Relaxed surfaces of Ti6C2N (P42/mnm)

Miller indices refer to the conventional cell with roughly a = 5.0 Å, c = 9.3 Å. A slab's termination, or an adsorbate's site, needn't be the most stable one. Unless it was free, the lattice is the bulk crystal's, which may come from another functional.

A (113) slab (20 C, 10 N and 60 Ti atoms), relaxed in r2SCAN with the first 27 atoms held:
90
Lattice="7.0516 0 0 3.5258 14.0771 0 0 0 26.3247" pbc="T T F"
Ti 3.526 5.137 11.046
Ti 7.052 0.479 11.085
Ti 7.052 9.854 11.058
C 7.052 4.093 12.011
N 3.526 8.779 12.003
C 7.052 13.464 11.995
Ti 3.526 3.001 12.921
Ti 7.052 7.703 12.948
Ti 3.526 12.42 12.96
Ti 4.947 9.783 13.147
Ti 9.156 9.783 13.147
Ti 2.094 0.415 13.166
Ti 4.958 0.415 13.166
N 7.052 0.415 13.166
Ti 1.421 5.125 13.186
C 3.526 5.101 13.158
Ti 5.63 5.125 13.186
C 7.052 9.807 13.174
Ti 7.052 2.488 13.372
Ti 3.526 7.205 13.385
Ti 7.052 11.907 13.411
C 3.526 1.444 14.337
N 7.052 6.129 14.33
C 3.526 10.815 14.322
Ti 7.052 0.352 15.248
Ti 3.526 5.053 15.274
Ti 7.052 9.771 15.287
N 7.052 0.064 7.695
C 7.052 9.439 7.664
C 3.526 1.028 8.412
Ti 7.052 3.704 8.415
N 7.052 5.678 8.409
Ti 3.526 8.343 8.371
C 3.526 10.371 8.385
Ti 7.052 13.066 8.384
Ti 1.427 0.993 8.569
Ti 5.624 0.993 8.569
Ti 5.61 10.397 8.624
Ti 8.493 10.397 8.624
Ti 2.056 5.666 8.667
Ti 4.995 5.666 8.667
Ti 7.052 7.749 8.701
Ti 3.526 12.473 8.68
Ti 3.526 3.123 8.776
C 7.052 2.048 9.663
C 3.526 6.721 9.664
N 7.052 11.433 9.681
Ti 3.526 0.976 10.627
Ti 7.052 5.643 10.61
Ti 3.526 10.348 10.617
Ti 1.437 3.09 10.805
N 3.526 3.066 10.837
Ti 5.615 3.09 10.805
Ti 2.11 7.785 10.812
Ti 4.942 7.785 10.812
C 7.052 7.771 10.812
C 3.526 12.473 10.806
Ti 5.628 12.464 10.773
Ti 8.475 12.464 10.773
Ti 2.103 2.447 15.538
Ti 4.949 2.447 15.538
C 7.052 2.453 15.48
C 3.526 7.138 15.524
Ti 5.636 7.123 15.524
Ti 8.467 7.123 15.524
Ti 4.957 11.834 15.526
N 7.052 11.831 15.481
Ti 9.146 11.834 15.526
Ti 7.052 4.563 15.713
Ti 3.526 9.269 15.727
Ti 7.052 13.928 15.69
N 3.526 3.452 16.652
C 7.052 8.184 16.679
C 3.526 12.877 16.674
Ti 7.052 11.801 17.536
Ti 7.052 2.415 17.583
Ti 3.526 7.157 17.634
Ti 2.087 4.478 17.719
Ti 4.965 4.478 17.719
Ti 5.579 9.234 17.677
Ti 8.524 9.234 17.677
Ti 4.988 13.931 17.698
Ti 9.115 13.931 17.698
C 7.052 4.479 17.93
Ti 7.052 6.534 17.948
N 3.526 9.24 17.922
Ti 3.526 11.253 17.917
C 7.052 13.888 17.907
Ti 3.526 1.834 17.969
C 3.526 5.46 18.66
